Relaxed structures: Fm-3m Co2MnSi(111) on Fm-3m HgF2(111)

1 cell of Co2MnSi(111) on 1 of HgF2(111), with [01-1] along [10-1]; the film is strained by −0.6% and −0.6% in the plane and +0.7% along its normal. The learned potential PET-MAD placed the film on the substrate, for up to three pairs of terminations. DFT then relaxed up to 6 Å on each side of the interface, with the rest of the substrate held and the rest of the film rigid, and the same atoms of each slab alone.

The interface (8 Co, 14 F, 7 Hg, 4 Mn and 4 Si atoms), relaxed in r2SCAN+rVV10:
37
Lattice="3.9174 0 0 -1.9587 3.3925 0 0 0 48" pbc="T T F"
F -0.002 2.269 6.728
Hg -0.002 0.006 7.486
F 1.956 1.136 8.287
F 3.914 0 9.926
Hg 1.958 1.13 10.696
F 0 2.262 11.499
F 1.959 1.131 13.099
Hg 0 2.262 13.898
F 0 0 14.698
F 0 2.262 16.297
Hg 0 0 17.097
F 1.959 1.131 17.896
F 0 0 19.496
Hg 1.959 1.131 20.295
F 0 2.262 21.095
F 1.947 1.111 22.736
Hg -0.013 2.243 23.463
F 1.944 3.371 24.334
F -0.028 2.254 25.987
Hg 1.929 3.381 26.665
F 1.929 1.119 27.634
Mn 1.888 1.102 29.549
Co 1.884 3.364 30.57
Si -0.075 2.232 31.349
Co 1.883 1.101 32.081
Mn 1.882 3.363 32.942
Co -0.076 2.232 33.747
Si 1.883 1.101 34.542
Co 1.883 3.362 35.354
Mn -0.076 2.231 36.163
Co 1.883 1.1 36.973
Si 1.883 3.362 37.783
Co -0.076 2.231 38.592
Mn 1.883 1.1 39.402
Co 1.883 3.362 40.212
Si -0.076 2.231 41.021
Co 1.883 1.1 41.831

The strained slab of Fm-3m Co2MnSi(111) alone (8 Co, 4 Mn and 4 Si atoms), relaxed in r2SCAN+rVV10:
16
Lattice="3.9174 0 0 -1.9587 3.3925 0 0 0 25.6" pbc="T T F"
Mn 1.113 0.638 6.609
Co 1.111 2.9 7.594
Si -0.847 1.769 8.382
Co 1.111 0.638 9.139
Mn 1.111 2.9 9.983
Co -0.847 1.769 10.794
Si 1.113 0.638 11.584
Co 1.113 2.9 12.395
Mn -0.846 1.769 13.205
Co 1.113 0.638 14.015
Si 1.113 2.9 14.824
Co -0.846 1.769 15.634
Mn 1.113 0.638 16.443
Co 1.113 2.9 17.253
Si -0.846 1.769 18.063
Co 1.113 0.638 18.872

The interface (8 Co, 14 F, 7 Hg, 4 Mn and 4 Si atoms), relaxed in r2SCAN+rVV10:
37
Lattice="3.9174 0 0 -1.9587 3.3925 0 0 0 50.4" pbc="T T F"
F -0.002 2.269 7.408
Hg -0.002 0.006 8.166
F 1.956 1.136 8.966
F 3.914 0 10.605
Hg 1.958 1.13 11.375
F 0 2.262 12.179
F 1.959 1.131 13.778
Hg 0 2.262 14.578
F 0 0 15.377
F 0 2.262 16.977
Hg 0 0 17.776
F 1.959 1.131 18.576
F 0 0 20.175
Hg 1.959 1.131 20.975
F 0 2.262 21.774
F 1.964 1.13 23.42
Hg 0.002 2.261 24.13
F 0 0 25.018
F -0.01 2.263 26.622
Hg 3.907 0.001 27.329
F 1.948 1.132 28.209
Si 1.944 1.133 29.91
Co 3.902 0.003 30.583
Mn -0.014 2.263 31.159
Co 1.946 1.132 32.186
Si 3.904 0.001 32.935
Co -0.015 2.264 33.705
Mn 1.944 1.133 34.552
Co 3.904 0.002 35.34
Si -0.014 2.263 36.15
Co 1.945 1.133 36.959
Mn 3.904 0.002 37.769
Co -0.014 2.263 38.579
Si 1.945 1.133 39.388
Co 3.904 0.002 40.198
Mn -0.014 2.263 41.007
Co 1.945 1.133 41.817

The strained slab of Fm-3m Co2MnSi(111) alone (8 Co, 4 Mn and 4 Si atoms), relaxed in r2SCAN+rVV10:
16
Lattice="3.9174 0 0 -1.9587 3.3925 0 0 0 25.6" pbc="T T F"
Si 1.97 1.147 6.959
Co 0.009 0.017 7.624
Mn 0.01 2.279 8.226
Co 1.969 1.147 9.231
Si 0.01 0.017 9.983
Co 0.01 2.279 10.759
Mn 1.968 1.148 11.607
Co 0.01 0.017 12.395
Si 0.01 2.279 13.205
Co 1.968 1.148 14.015
Mn 0.01 0.017 14.824
Co 0.01 2.279 15.634
Si 1.968 1.148 16.443
Co 0.01 0.017 17.253
Mn 0.01 2.279 18.063
Co 1.968 1.148 18.872

The interface (8 Co, 14 F, 7 Hg, 4 Mn and 4 Si atoms), relaxed in r2SCAN+rVV10:
37
Lattice="3.9174 0 0 -1.9587 3.3925 0 0 0 48" pbc="T T F"
F -0.002 2.269 6.745
Hg -0.002 0.006 7.503
F 1.956 1.136 8.304
F 3.914 0 9.943
Hg 1.958 1.13 10.713
F 0 2.262 11.516
F 1.959 1.131 13.116
Hg 0 2.262 13.915
F 0 0 14.715
F 0 2.262 16.314
Hg 0 0 17.114
F 1.959 1.131 17.913
F 0 0 19.513
Hg 1.959 1.131 20.312
F 0 2.262 21.112
F 1.949 1.127 22.736
Hg -0.001 2.263 23.48
F 0.007 0.007 24.32
F 0.032 2.284 25.961
Hg 0.025 0.016 26.653
F 2.104 1.21 28.147
Co 0.614 0.349 29.26
Mn 2.545 1.462 30.04
Co 0.583 2.592 30.852
Si 0.579 0.328 31.615
Co 2.544 1.462 32.445
Mn 0.586 2.592 33.239
Co 0.587 0.331 34.045
Si 2.547 1.463 34.847
Co 0.588 2.594 35.657
Mn 0.588 0.332 36.467
Co 2.547 1.463 37.276
Si 0.588 2.594 38.086
Co 0.588 0.332 38.896
Mn 2.547 1.463 39.705
Co 0.588 2.594 40.515
Si 0.588 0.332 41.325

The strained slab of Fm-3m Co2MnSi(111) alone (8 Co, 4 Mn and 4 Si atoms), relaxed in r2SCAN+rVV10:
16
Lattice="3.9174 0 0 -1.9587 3.3925 0 0 0 25.6" pbc="T T F"
Co 0.662 0.38 6.817
Mn 2.621 1.51 7.601
Co 0.661 2.642 8.364
Si 0.662 0.379 9.159
Co 2.621 1.51 10.005
Mn 0.663 2.641 10.778
Co 0.663 0.379 11.592
Si 2.622 1.51 12.395
Co 0.663 2.641 13.205
Mn 0.663 0.379 14.015
Co 2.622 1.51 14.824
Si 0.663 2.641 15.634
Co 0.663 0.379 16.443
Mn 2.622 1.51 17.253
Co 0.663 2.641 18.063
Si 0.663 0.379 18.872
